Relaxed point defects in LuOs2SiC (Cmcm)

Each is one defect in a periodic cell, named by the atoms that it adds and removes. Nearby atoms may have rearranged, and its site needn't be the most stable one. Unless it was free, the lattice is the bulk crystal's, which may come from another functional.

One interstitial H atom (C8HLu8Os16Si8), relaxed in r2SCAN with the lattice free:
41
Lattice="-7.562 -0.0069 -0.0006 3.7804 0.0191 -7.0618 7.5512 -11.1089 -7.0366" pbc="T T T"
Si 9.45 -8.529 -12.369
Os 3.822 -9.318 -10.955
Os 7.535 -9.291 -10.977
H 5.55 -9.663 -10.853
Os 1.892 -7.388 -10.215
Os 5.673 -7.339 -10.2
Lu 1.876 -10.59 -8.808
Lu 5.663 -10.612 -8.764
Si -0.001 -8.119 -8.824
Si 3.779 -8.115 -8.819
Lu -0.005 -5.026 -8.829
Lu 3.776 -5.019 -8.829
Os 5.668 -7.371 -7.466
Os 1.887 -7.345 -7.487
Os -0.01 -1.81 -7.456
Os 3.779 -1.807 -7.453
C 1.886 -5.524 -7.077
C 5.668 -5.545 -7.066
C -3.775 0.012 -7.058
C 3.76 -11.111 -7.04
Os 0.002 -9.284 -6.655
Os 3.765 -9.28 -6.651
Os -1.893 -3.73 -6.659
Os 1.883 -3.708 -6.658
Si 1.885 -8.455 -5.358
Lu -0.008 -6.07 -5.298
Lu 3.785 -6.062 -5.3
Si -0.011 -2.974 -5.293
Si 3.781 -2.98 -5.294
Lu -1.897 -0.524 -5.312
Lu 1.884 -0.506 -5.307
Os -1.892 -3.747 -3.928
Os 1.884 -3.721 -3.932
C -1.89 -5.575 -3.538
C 1.887 -5.543 -3.539
C -3.861 -0.041 -3.528
C 0.042 -0.01 -3.531
Os -3.788 -1.844 -3.122
Os -0.008 -1.825 -3.124
Si -5.68 -2.587 -1.76
Si -1.893 -2.582 -1.76
